Relaxed structures from a DFT study of S on Sn's site in free-standing monolayer 1T-SnS2

They can include metastable forms and reference structures, such as a clean host or a free molecule. Learned potentials proposed many of the starting structures, and made any amorphous part.

A slab (S73Sn35, charge +2), relaxed in r2SCAN+rVV10:
108
Lattice="21.931 0 0 -10.9655 18.9928 0 0 0 19" pbc="T T F"
S 9.91 15.353 7.689
S 9.372 13.405 7.921
S 1.647 1.098 7.988
S 20.231 1.144 8.017
S 3.69 4.246 8.022
S 9.101 1.04 8.146
S 7.305 4.194 8.105
S -0.012 4.282 8.061
S 18.209 4.27 8.085
S -1.837 7.405 8.144
S 1.841 7.405 8.106
S 5.503 7.393 8.086
S 9.158 7.37 8.132
S 7.359 10.549 8.092
S 0.008 10.559 8.148
S 3.679 10.567 8.11
S 1.835 13.737 8.144
S 5.512 13.775 8.126
S 5.361 0.982 8.169
S 12.789 1.064 8.178
S 10.96 4.214 8.158
S 14.597 4.228 8.172
S 12.809 7.373 8.193
S 16.436 7.399 8.18
S 11.055 10.49 8.201
S 14.637 10.543 8.244
S -3.651 10.55 8.202
S -1.825 13.71 8.184
S -3.679 16.853 8.185
S -0.018 16.882 8.16
S 3.622 16.918 8.181
S 16.493 1.076 8.254
S -5.47 13.69 8.257
S 12.885 13.77 8.339
S -7.347 16.797 8.271
S 7.197 17.053 8.299
S -0.032 0.523 9.108
Sn 1.884 3.289 9.44
Sn -1.903 3.305 9.47
Sn 5.48 3.141 9.551
Sn 9.122 3.156 9.604
Sn 12.763 3.169 9.648
Sn 16.394 3.195 9.635
Sn 7.314 6.318 9.571
Sn 10.961 6.313 9.636
Sn -3.67 6.369 9.616
Sn 0.01 6.393 9.576
Sn 3.682 6.367 9.551
Sn -1.809 9.511 9.636
Sn 1.848 9.52 9.59
Sn 5.501 9.496 9.564
Sn 9.165 9.465 9.603
Sn 7.289 12.631 9.557
Sn 0.019 12.666 9.625
Sn 3.659 12.671 9.579
Sn -1.811 15.819 9.646
Sn 1.806 15.837 9.633
Sn 5.418 15.859 9.638
Sn -3.664 18.969 9.626
Sn -0.027 18.99 9.628
Sn 14.564 0.014 9.683
Sn 14.608 6.323 9.656
Sn 12.817 9.443 9.703
Sn -5.461 9.48 9.683
Sn -3.616 12.644 9.687
Sn 11.052 12.588 9.703
Sn -5.421 15.787 9.708
Sn -7.247 12.596 9.753
Sn -7.309 18.874 9.751
Sn 9.052 16.059 9.911
Sn 7.17 18.982 9.892
Sn -8.942 15.72 9.981
S 0.003 1.86 10.732
S 3.538 2.129 10.974
S -1.783 5.248 11.046
S 1.814 5.248 11.012
S 5.45 5.254 11.013
S 3.671 8.438 11.04
S 7.3 8.434 11.039
S 5.501 11.613 11.036
S 9.117 11.603 11.045
S 7.338 14.725 11.046
S -9.202 17.912 11.024
S 7.256 2.101 11.057
S 10.927 2.104 11.093
S 14.605 2.126 11.129
S 18.354 2.21 11.061
S 9.101 5.26 11.071
S 12.779 5.263 11.12
S 16.47 5.276 11.101
S -3.612 8.414 11.122
S 0.034 8.441 11.076
S 10.944 8.409 11.125
S -1.779 11.593 11.124
S 1.863 11.608 11.07
S 0.022 14.765 11.107
S 3.662 14.757 11.089
S 10.924 14.776 11.123
S -1.841 17.937 11.1
S 1.78 17.938 11.117
S 14.644 8.409 11.156
S -5.421 11.555 11.186
S 12.81 11.569 11.203
S -3.598 14.757 11.156
S -5.447 17.92 11.161
S 5.35 17.927 11.239
S 9.124 18.099 11.152
S -7.16 14.68 11.311

A slab (S73Sn35, charge +2), relaxed in r2SCAN+rVV10:
108
Lattice="21.931 0 0 -10.9655 18.9928 0 0 0 19" pbc="T T F"
S 1.818 0.477 7.628
S 11.53 17.898 7.739
S 5.444 1.041 8.095
S 9.129 1.044 8.115
S 12.806 1.053 8.144
S 7.26 4.206 8.117
S 10.96 4.209 8.112
S 9.122 7.373 8.1
S 12.802 7.377 8.119
S 7.301 10.55 8.113
S 10.967 10.559 8.09
S 14.628 10.554 8.131
S 9.126 13.769 8.138
S -7.186 16.699 8.095
S -3.609 16.852 8.127
S 0.037 16.88 8.146
S 16.468 1.071 8.188
S 14.652 4.212 8.174
S 5.444 7.362 8.151
S 16.476 7.359 8.188
S -3.627 10.526 8.174
S 0.012 10.539 8.197
S 3.653 10.556 8.172
S -5.436 13.673 8.162
S -1.802 13.702 8.166
S 1.853 13.721 8.172
S 5.51 13.748 8.188
S 12.782 13.811 8.156
S 3.705 16.899 8.177
S 7.434 16.916 8.237
S 20.152 1.089 8.315
S 3.487 4.157 8.307
S 18.364 4.162 8.33
S -1.807 7.354 8.252
S 1.802 7.365 8.257
S 0.025 4.183 8.418
S 21.628 0.04 9.484
Sn -7.334 18.872 9.478
Sn 10.954 0.003 9.604
Sn 14.589 0.017 9.641
Sn 5.441 3.136 9.592
Sn 9.113 3.157 9.571
Sn 12.774 3.172 9.603
Sn 7.299 6.309 9.586
Sn 10.955 6.321 9.568
Sn 14.609 6.334 9.626
Sn -5.472 9.488 9.629
Sn 5.478 9.48 9.61
Sn 9.14 9.472 9.56
Sn 12.794 9.484 9.575
Sn -7.26 12.626 9.615
Sn -3.623 12.636 9.64
Sn 7.286 12.596 9.61
Sn 10.986 12.641 9.551
Sn 0.01 12.661 9.643
Sn 3.646 12.654 9.645
Sn -5.382 15.784 9.629
Sn -1.793 15.822 9.616
Sn 1.823 15.827 9.634
Sn -3.659 18.976 9.575
Sn 18.188 0.046 9.681
Sn 16.435 3.196 9.7
Sn -3.662 6.356 9.723
Sn 3.662 6.352 9.689
Sn -1.824 9.506 9.676
Sn 1.832 9.51 9.675
Sn -8.912 15.79 9.719
Sn 5.432 15.816 9.675
Sn -0.014 6.392 9.785
Sn 8.978 15.67 9.755
Sn -1.801 3.25 9.968
Sn 1.754 3.35 10.08
S 9.419 18.063 10.903
S 3.586 1.962 11.033
S 7.276 2.092 11.039
S 9.127 5.266 11.039
S 7.32 8.439 11.046
S 10.957 8.447 11.033
S 9.154 11.625 11.032
S 12.782 11.625 11.041
S 10.962 14.862 10.988
S -9.12 17.885 10.955
S -5.496 17.932 11.023
S 10.943 2.112 11.056
S 14.601 2.105 11.108
S 5.482 5.244 11.088
S 12.769 5.278 11.065
S -3.673 8.474 11.145
S 3.686 8.474 11.127
S 14.601 8.454 11.074
S -5.473 11.584 11.101
S -1.814 11.618 11.127
S 1.841 11.624 11.126
S 5.496 11.604 11.095
S -7.225 14.687 11.148
S -3.608 14.758 11.107
S 0.017 14.778 11.103
S 3.649 14.771 11.125
S -1.827 17.94 11.066
S 1.835 17.939 11.094
S 5.515 17.915 11.14
S 18.234 2.057 11.222
S 16.42 5.289 11.152
S 0.002 8.506 11.186
S 7.258 14.755 11.2
S -1.865 5.393 11.292
S 1.859 5.45 11.34
S -0.037 2.214 11.372

A slab (S73Sn35, charge +2), relaxed in r2SCAN+rVV10:
108
Lattice="21.931 0 0 -10.9655 18.9928 0 0 0 19" pbc="T T F"
S 1.503 1.217 7.816
S 3.661 4.297 7.846
S 5.381 1.012 7.862
S 7.286 4.213 7.92
S -0.075 4.364 7.945
S 9.111 1.036 7.956
S 12.817 1.046 8.027
S 20.137 1.245 7.967
S 10.952 4.213 7.979
S 14.609 4.21 8.019
S 18.186 4.317 7.97
S -1.855 7.447 8.03
S 5.492 7.442 7.981
S 9.126 7.392 8.005
S 12.777 7.377 8.022
S 16.426 7.404 8.024
S 1.826 7.452 7.999
S 14.634 10.488 8.045
S 0.014 10.587 8.05
S 12.822 13.518 8.024
S -5.47 13.655 8.046
S -1.807 13.717 8.045
S -7.269 16.71 7.95
S -3.633 16.852 7.982
S 0.032 16.877 8.029
S 16.569 1.024 8.149
S 10.948 10.547 8.086
S -3.651 10.555 8.053
S 3.683 10.605 8.056
S 7.345 10.621 8.084
S 1.869 13.743 8.075
S 5.546 13.769 8.142
S 3.726 16.891 8.111
S 9.214 13.879 8.253
S 7.435 16.91 8.265
S 11.399 17.118 8.603
S -0.147 0.731 9.079
Sn 5.449 3.145 9.326
Sn 1.854 3.366 9.269
Sn -7.354 18.881 9.282
Sn 9.107 3.152 9.406
Sn -1.962 3.424 9.421
Sn 7.292 6.318 9.429
Sn 3.672 6.407 9.423
Sn -3.683 18.969 9.401
Sn 12.76 3.161 9.473
Sn 16.402 3.18 9.512
Sn 10.938 6.309 9.468
Sn 14.591 6.323 9.493
Sn -3.704 6.415 9.499
Sn -0.008 6.448 9.468
Sn -1.82 9.543 9.517
Sn 5.5 9.533 9.51
Sn 9.124 9.468 9.529
Sn 12.78 9.451 9.527
Sn 16.454 9.475 9.526
Sn 1.849 9.555 9.506
Sn 14.688 12.524 9.534
Sn -3.62 12.651 9.519
Sn 0.028 12.689 9.526
Sn 12.99 15.443 9.506
Sn -5.411 15.784 9.461
Sn -1.793 15.828 9.492
Sn 1.849 15.842 9.541
Sn -0.019 18.989 9.468
Sn 14.601 0.002 9.552
Sn 10.949 12.594 9.616
Sn 3.681 12.691 9.563
Sn 7.335 12.687 9.62
Sn 5.505 15.837 9.641
Sn 7.271 18.941 9.8
Sn 9.146 15.881 9.923
S -9.564 17.825 10.353
S 3.481 2.031 10.699
S -0.07 2.108 10.665
S 7.207 2.082 10.833
S 5.42 5.212 10.848
S 10.906 2.106 10.913
S 9.082 5.232 10.901
S 1.816 5.279 10.882
S 12.759 5.255 10.944
S -5.602 17.943 10.86
S -1.888 17.955 10.921
S 14.595 2.128 10.978
S 18.332 2.233 10.967
S 16.439 5.29 10.96
S -1.825 5.36 10.968
S 3.658 8.439 10.952
S 7.283 8.392 10.955
S 10.947 8.392 10.976
S 14.616 8.408 10.983
S -3.647 8.457 10.997
S 0.016 8.479 10.977
S 12.83 11.549 11.017
S -5.438 11.565 11.012
S -1.807 11.626 10.998
S 1.84 11.625 11.004
S 5.486 11.597 11.03
S -7.188 14.681 11.024
S -3.633 14.784 10.967
S 0.005 14.794 10.992
S 3.65 14.785 11.049
S 1.78 17.96 10.986
S 9.135 11.555 11.059
S 11.107 14.696 11.106
S 5.389 17.953 11.129
S 7.282 14.739 11.184
S 9.11 18.037 11.158

A slab (S73Sn35, charge +2), relaxed in r2SCAN+rVV10:
108
Lattice="21.931 0 0 -10.9655 18.9928 0 0 0 19" pbc="T T F"
S 5.426 1.046 8.012
S 9.121 1.04 8.021
S 12.806 1.04 8.016
S 16.503 1.046 8.002
S 3.62 4.179 8.007
S 7.297 4.212 7.987
S 10.964 4.213 7.981
S 14.632 4.214 7.983
S 18.313 4.18 8.004
S 5.461 7.38 8.017
S 9.131 7.388 7.979
S 12.799 7.389 7.98
S 16.469 7.381 8.018
S 7.303 10.571 8.011
S 10.966 10.565 7.98
S 14.628 10.572 8.017
S 9.157 13.769 7.996
S 12.777 13.768 8.001
S 1.609 0.929 8.108
S 20.329 0.928 8.106
S 0 4.182 8.065
S -1.815 7.368 8.071
S 1.814 7.367 8.07
S -0.001 10.548 8.088
S -3.647 10.557 8.069
S 3.645 10.556 8.065
S -5.492 13.738 8.069
S -1.832 13.721 8.089
S 1.83 13.72 8.085
S 5.491 13.737 8.062
S -7.342 16.905 8.064
S -3.678 16.883 8.073
S -0.002 16.874 8.069
S 3.675 16.882 8.065
S 7.343 16.905 8.056
S 10.965 17.137 8.1
Sn 16.441 3.17 9.45
Sn 10.965 6.331 9.438
Sn 9.138 9.493 9.446
Sn 10.965 12.654 9.446
S -0.002 0.004 9.503
Sn 3.661 0 9.506
Sn 7.308 0 9.506
Sn 10.965 0 9.502
Sn 14.622 0.001 9.496
Sn 18.268 0.001 9.495
Sn -1.832 3.173 9.499
Sn 1.833 3.171 9.499
Sn 5.49 3.17 9.457
Sn 9.14 3.167 9.454
Sn 12.79 3.167 9.45
Sn -3.655 6.33 9.501
Sn 0 6.339 9.55
Sn 3.654 6.33 9.501
Sn 7.313 6.333 9.452
Sn 14.617 6.333 9.452
Sn -5.483 9.497 9.502
Sn 1.827 9.5 9.55
Sn 5.483 9.497 9.497
Sn 12.793 9.494 9.45
Sn -7.312 12.664 9.498
Sn 3.652 12.661 9.544
Sn 7.311 12.664 9.491
Sn -9.137 15.822 9.492
Sn -5.477 15.824 9.55
Sn 1.824 15.827 9.548
Sn 5.476 15.824 9.54
Sn 9.136 15.821 9.488
Sn -1.828 9.5 9.55
Sn -3.653 12.661 9.55
Sn -0.001 12.663 9.562
Sn -1.826 15.827 9.552
S -0.002 1.848 10.893
S 3.62 2.092 10.94
S 7.288 2.113 10.936
S 10.966 2.12 10.934
S 14.643 2.111 10.929
S 18.308 2.091 10.933
S 5.473 5.258 10.933
S 9.134 5.274 10.915
S 12.796 5.273 10.913
S 16.457 5.255 10.931
S 7.319 8.438 10.93
S 10.964 8.447 10.911
S 14.611 8.437 10.933
S 9.149 11.627 10.924
S 12.779 11.626 10.928
S 10.964 14.811 10.929
S -9.364 18.065 10.894
S 9.361 18.069 10.889
S -1.809 5.222 10.995
S 1.808 5.221 10.995
S -3.661 8.421 10.984
S 0 8.427 11.018
S 3.661 8.421 10.982
S -5.505 11.614 10.984
S -1.834 11.604 11.021
S 1.835 11.605 11.019
S 5.505 11.614 10.977
S -7.351 14.818 10.992
S -3.669 14.78 11.019
S 0.001 14.78 11.021
S 3.67 14.78 11.011
S 7.349 14.816 10.984
S -5.539 17.948 10.998
S 5.54 17.948 10.989
S -1.842 17.953 10.986
S 1.845 17.954 10.982

A slab (S73Sn35), relaxed in r2SCAN+rVV10:
108
Lattice="21.931 0 0 -10.9655 18.9928 0 0 0 19" pbc="T T F"
S 5.443 1.045 8.04
S 9.127 1.048 8.033
S 12.802 1.048 8.029
S 16.488 1.045 8.032
S 3.626 4.192 8.04
S 7.3 4.215 8.024
S 10.964 4.217 8.019
S 14.63 4.215 8.019
S 18.306 4.192 8.034
S -1.82 7.381 8.047
S 1.821 7.38 8.049
S 5.471 7.38 8.033
S 9.134 7.388 8.02
S 12.796 7.388 8.018
S 16.46 7.381 8.03
S -3.651 10.554 8.045
S 3.651 10.553 8.045
S 7.309 10.563 8.031
S 10.965 10.563 8.021
S 14.622 10.565 8.031
S -5.484 13.726 8.048
S 1.828 13.717 8.05
S 5.484 13.725 8.045
S 9.149 13.756 8.035
S 12.783 13.757 8.037
S -3.664 16.88 8.049
S -0.001 16.879 8.044
S 3.663 16.879 8.044
S 7.318 16.886 8.046
S 1.722 0.994 8.078
S 20.211 0.994 8.073
S 0.001 4.213 8.051
S 0 10.55 8.052
S -1.829 13.718 8.052
S -7.317 16.887 8.052
S 10.967 17.006 8.075
S 0 0 9.484
Sn 7.293 -0.001 9.505
Sn 10.966 0 9.499
Sn 14.638 -0.001 9.498
Sn -1.801 3.131 9.516
Sn 1.801 3.131 9.52
Sn 5.47 3.158 9.492
Sn 9.134 3.163 9.486
Sn 12.798 3.163 9.482
Sn 16.461 3.158 9.485
Sn -3.645 6.316 9.501
Sn 0 6.321 9.52
Sn 3.645 6.316 9.505
Sn 7.306 6.328 9.487
Sn 10.966 6.331 9.481
Sn 14.625 6.328 9.483
Sn -5.482 9.496 9.499
Sn -1.828 9.493 9.515
Sn 1.828 9.493 9.516
Sn 5.482 9.497 9.5
Sn 9.138 9.501 9.485
Sn 12.793 9.501 9.484
Sn -7.318 12.677 9.503
Sn -3.658 12.664 9.515
Sn 0 12.662 9.517
Sn 3.658 12.664 9.513
Sn 7.318 12.678 9.5
Sn 10.965 12.677 9.488
Sn -5.492 15.833 9.521
Sn -1.831 15.83 9.516
Sn 1.831 15.83 9.512
Sn 5.492 15.833 9.515
Sn -9.154 15.868 9.518
Sn 9.154 15.868 9.515
Sn -7.353 18.987 9.52
Sn 7.354 18.987 9.512
S 9.137 5.276 10.949
S 12.795 5.275 10.946
S 10.966 8.443 10.947
S 9.215 17.983 10.948
S -0.001 2.02 10.951
S 3.647 2.106 10.97
S 7.304 2.113 10.958
S 10.967 2.114 10.953
S 14.628 2.113 10.952
S 18.283 2.105 10.963
S -1.822 5.253 10.977
S 1.821 5.253 10.98
S 5.482 5.269 10.958
S 16.449 5.268 10.953
S -3.658 8.432 10.968
S 0 8.436 10.981
S 3.658 8.433 10.97
S 7.314 8.44 10.954
S 14.617 8.439 10.952
S -5.492 11.609 10.969
S -1.83 11.605 10.98
S 1.831 11.606 10.979
S 5.492 11.61 10.968
S 9.143 11.612 10.954
S 12.787 11.611 10.955
S -7.327 14.789 10.979
S -3.659 14.775 10.982
S 0.001 14.775 10.979
S 3.66 14.775 10.978
S 7.326 14.79 10.975
S 10.965 14.782 10.965
S -5.506 17.943 10.981
S -1.833 17.944 10.97
S 1.835 17.945 10.966
S 5.506 17.944 10.973
S -9.217 17.983 10.952

A slab (S73Sn35, charge +1, net moment 1 μB), relaxed in r2SCAN+rVV10:
108
Lattice="21.931 0 0 -10.9655 18.9928 0 0 0 19" pbc="T T F"
S 5.443 1.047 8.014
S 9.127 1.044 8.025
S 12.804 1.044 8.022
S 16.489 1.047 8.01
S 0.001 4.197 8.046
S 3.628 4.189 8.014
S 7.302 4.216 8.003
S 10.965 4.216 7.999
S 14.629 4.216 7.999
S 18.304 4.19 8.01
S 5.468 7.382 8.024
S 9.134 7.389 8
S 12.797 7.389 7.998
S 16.464 7.383 8.022
S 7.307 10.568 8.024
S 10.966 10.563 8.002
S 14.625 10.568 8.024
S 9.152 13.758 8.015
S 12.78 13.757 8.015
S -7.33 16.894 8.049
S 7.331 16.893 8.048
S 1.677 0.967 8.076
S 20.253 0.968 8.073
S -1.818 7.375 8.054
S 1.82 7.375 8.055
S 0.001 10.55 8.07
S -3.649 10.556 8.057
S 3.65 10.555 8.057
S -5.488 13.731 8.058
S -1.83 13.719 8.072
S 1.83 13.719 8.071
S 5.489 13.731 8.056
S -3.67 16.881 8.059
S 0 16.875 8.058
S 3.67 16.88 8.055
S 10.966 17.058 8.079
Sn 3.638 0.003 9.49
Sn 7.301 0.001 9.5
Sn 10.966 0.001 9.5
Sn 14.632 0.001 9.496
Sn 18.295 0.003 9.487
Sn 1.821 3.148 9.49
Sn 20.111 3.147 9.487
Sn 5.483 3.166 9.467
Sn 9.138 3.165 9.468
Sn 12.794 3.165 9.465
Sn 16.45 3.165 9.463
Sn -3.65 6.322 9.495
Sn 0 6.328 9.526
Sn 3.65 6.322 9.498
Sn 7.31 6.331 9.468
Sn 10.966 6.331 9.459
Sn 14.622 6.331 9.465
Sn -5.482 9.496 9.499
Sn -1.827 9.495 9.531
Sn 1.828 9.495 9.532
Sn 5.483 9.497 9.5
Sn 9.138 9.497 9.468
Sn 12.794 9.497 9.467
Sn -7.315 12.671 9.5
Sn -3.656 12.662 9.533
Sn 0.001 12.662 9.542
Sn 3.657 12.662 9.532
Sn 7.316 12.671 9.499
Sn 10.966 12.663 9.468
Sn -5.485 15.829 9.531
Sn -1.828 15.828 9.534
Sn 1.829 15.829 9.532
Sn 5.486 15.829 9.528
Sn 9.15 15.843 9.493
Sn 12.782 15.842 9.491
S -10.964 18.991 9.506
S 0 1.924 10.908
S 3.635 2.099 10.941
S 7.295 2.113 10.943
S 10.967 2.118 10.943
S 14.637 2.113 10.938
S 18.296 2.099 10.938
S 5.477 5.262 10.942
S 9.136 5.275 10.931
S 12.797 5.274 10.928
S 16.455 5.261 10.938
S 7.317 8.438 10.944
S 10.966 8.444 10.93
S 14.615 8.437 10.942
S 9.147 11.619 10.942
S 12.784 11.619 10.942
S 10.966 14.795 10.943
S -9.302 18.033 10.908
S 9.301 18.032 10.908
S -1.813 5.228 10.974
S 1.813 5.229 10.976
S -3.658 8.423 10.974
S 0 8.427 10.995
S 3.659 8.424 10.975
S -5.499 11.612 10.976
S -1.832 11.603 11.001
S 1.833 11.604 11.001
S 5.5 11.612 10.976
S -7.344 14.809 10.979
S -3.666 14.779 10.998
S 0.001 14.778 11.002
S 3.668 14.779 10.996
S 7.344 14.809 10.978
S -5.531 17.949 10.979
S 5.532 17.95 10.975
S -1.84 17.95 10.977
S 1.842 17.95 10.975

A slab (S73Sn35, charge +1, net moment 1 μB), relaxed in r2SCAN+rVV10:
108
Lattice="21.931 0 0 -10.9655 18.9928 0 0 0 19" pbc="T T F"
S 1.962 1.131 7.926
S 5.501 1.054 8.027
S 16.379 1.086 7.976
S 20.067 1.126 7.959
S 3.666 4.237 8.026
S 18.21 4.295 7.994
S 9.132 13.641 7.98
S 12.825 13.623 8.001
S 11.01 16.815 7.96
S 7.358 16.91 8.003
S 9.129 1.041 8.088
S 12.768 1.051 8.076
S 0.011 4.201 8.052
S 7.312 4.222 8.06
S 10.951 4.218 8.078
S 14.582 4.242 8.057
S -1.829 7.391 8.11
S 1.819 7.383 8.113
S 5.467 7.386 8.09
S 9.128 7.375 8.081
S 12.783 7.381 8.09
S 16.435 7.408 8.102
S 7.295 10.531 8.08
S 10.964 10.508 8.063
S 14.633 10.53 8.105
S -3.655 10.552 8.141
S -0.002 10.552 8.142
S 3.648 10.552 8.125
S -5.48 13.712 8.112
S -1.827 13.714 8.142
S 1.828 13.716 8.129
S 5.487 13.722 8.081
S -7.323 16.902 8.057
S -3.662 16.875 8.113
S -0.003 16.875 8.122
S 3.663 16.883 8.079
Sn 18.284 0.092 9.328
Sn 9.223 15.791 9.33
Sn 20.014 3.152 9.35
Sn 12.737 15.756 9.356
Sn 3.647 0.028 9.458
Sn 14.626 0.011 9.517
Sn 1.847 3.142 9.453
Sn 5.488 3.168 9.495
Sn 9.133 3.159 9.539
Sn 12.777 3.164 9.539
Sn 16.413 3.186 9.479
Sn 7.303 6.329 9.541
Sn 18.255 6.333 9.546
Sn 9.129 9.483 9.544
Sn 10.965 12.621 9.485
Sn 7.323 12.661 9.52
Sn 5.518 15.847 9.517
Sn -0.012 6.317 9.559
Sn 3.648 6.33 9.556
Sn 10.955 6.324 9.553
Sn 14.606 6.335 9.555
Sn -1.829 9.494 9.604
Sn 1.824 9.497 9.6
Sn 5.481 9.497 9.571
Sn 12.789 9.482 9.559
Sn 16.44 9.491 9.593
Sn 14.613 12.643 9.551
Sn -3.657 12.661 9.605
Sn 0.004 12.663 9.612
Sn 3.665 12.672 9.583
Sn -5.499 15.823 9.56
Sn -1.828 15.822 9.598
Sn 1.842 15.829 9.58
Sn -3.659 18.986 9.556
Sn 0 18.99 9.568
S 10.96 18.986 10.108
S 18.267 2.112 10.904
S 10.961 14.764 10.909
S 7.416 14.86 10.923
S 5.61 17.986 10.921
S 0.008 1.908 11.036
S 3.64 2.103 10.953
S 7.279 2.107 10.997
S 10.955 2.109 11.019
S 14.631 2.111 10.981
S -1.818 5.16 10.957
S 1.797 5.186 10.993
S 5.464 5.249 10.997
S 9.115 5.262 11.013
S 12.781 5.264 11.018
S 16.44 5.253 11
S 3.652 8.42 11.044
S 7.304 8.431 11.022
S 10.95 8.434 11.021
S 14.604 8.43 11.043
S 5.511 11.632 11.026
S 9.144 11.615 10.987
S 12.77 11.61 11.005
S -7.404 14.838 10.962
S 3.706 14.802 11.026
S -1.846 17.944 11.043
S 1.863 17.95 11.023
S -9.307 18.045 11.041
S -5.573 17.954 10.996
S 9.337 18.052 11.025
S -3.655 8.412 11.052
S -0.002 8.408 11.055
S -5.506 11.621 11.054
S -1.83 11.605 11.074
S 1.843 11.611 11.065
S -3.683 14.786 11.055
S 0.012 14.784 11.064

A slab (S73Sn35, charge +1, net moment 1 μB), relaxed in r2SCAN+rVV10:
108
Lattice="21.931 0 0 -10.9655 18.9928 0 0 0 19" pbc="T T F"
S 3.669 4.242 7.936
S 18.262 4.242 7.936
S 5.374 1.021 8.04
S 9.114 1.048 7.98
S 12.817 1.048 7.981
S 16.557 1.02 8.04
S 1.646 1.055 8.003
S 20.287 1.055 8.001
S 0 4.238 7.991
S 7.302 4.216 7.966
S 10.966 4.223 7.965
S 14.629 4.216 7.966
S -1.829 7.393 8.004
S 1.828 7.394 8.003
S 5.485 7.405 7.983
S 9.138 7.403 7.984
S 12.793 7.403 7.984
S 16.446 7.405 7.983
S -3.658 10.558 8.019
S 0 10.553 8.016
S 3.658 10.558 8.019
S 7.317 10.58 8.027
S 10.965 10.587 8.037
S 14.614 10.581 8.027
S -5.494 13.721 8.047
S -1.832 13.715 8.019
S 1.832 13.715 8.019
S 5.493 13.721 8.047
S 10.967 16.578 7.961
S -3.674 16.871 8.024
S 0 16.872 7.997
S 3.674 16.871 8.024
S 9.153 13.758 8.094
S 12.777 13.759 8.094
S -7.321 16.875 8.086
S 7.321 16.875 8.085
S 0 0.418 9.249
Sn 5.496 3.157 9.435
Sn 9.141 3.165 9.431
Sn 12.79 3.165 9.431
Sn 16.435 3.157 9.435
Sn 1.891 3.261 9.393
Sn 20.041 3.261 9.392
Sn 7.319 6.336 9.437
Sn 10.966 6.335 9.438
Sn 14.612 6.336 9.438
Sn -3.676 6.364 9.449
Sn 3.676 6.364 9.449
Sn 0 18.987 9.445
Sn 0 6.378 9.47
Sn -5.491 9.51 9.479
Sn -1.831 9.517 9.482
Sn 1.831 9.518 9.481
Sn 5.491 9.509 9.479
Sn 9.142 9.506 9.479
Sn 12.788 9.506 9.479
Sn -7.307 12.67 9.535
Sn -3.655 12.667 9.496
Sn 0 12.672 9.485
Sn 3.654 12.667 9.496
Sn 7.307 12.67 9.535
Sn 10.965 12.682 9.549
Sn -5.479 15.815 9.526
Sn -1.825 15.829 9.48
Sn 1.825 15.829 9.481
Sn 5.479 15.815 9.526
Sn -3.654 18.978 9.471
Sn 3.654 18.978 9.471
Sn -9.138 15.865 9.636
Sn 9.138 15.864 9.634
Sn -7.305 18.909 9.624
Sn 7.304 18.908 9.623
S 0 1.892 10.754
S 7.301 2.115 10.908
S 10.965 2.112 10.897
S 14.63 2.115 10.908
S 3.596 2.152 10.897
S 18.336 2.151 10.896
S -1.808 5.257 10.924
S 1.808 5.257 10.924
S 5.472 5.266 10.896
S 9.134 5.269 10.9
S 12.797 5.269 10.9
S 16.459 5.266 10.896
S -3.65 8.429 10.94
S 0 8.445 10.948
S 3.65 8.429 10.939
S 7.308 8.426 10.928
S 10.966 8.427 10.931
S 14.623 8.426 10.928
S 0 14.778 10.949
S -1.815 17.95 10.93
S 1.815 17.949 10.93
S -5.469 11.592 10.969
S -1.823 11.607 10.956
S 1.823 11.607 10.956
S 5.469 11.592 10.969
S 9.132 11.593 10.983
S 12.799 11.593 10.983
S -7.279 14.755 11.021
S -3.637 14.771 10.967
S 3.637 14.77 10.967
S 7.28 14.755 11.021
S -5.421 17.938 11.006
S 5.421 17.938 11.006
S -9.123 17.961 10.987
S 9.124 17.961 10.984
S 10.965 14.763 11.064
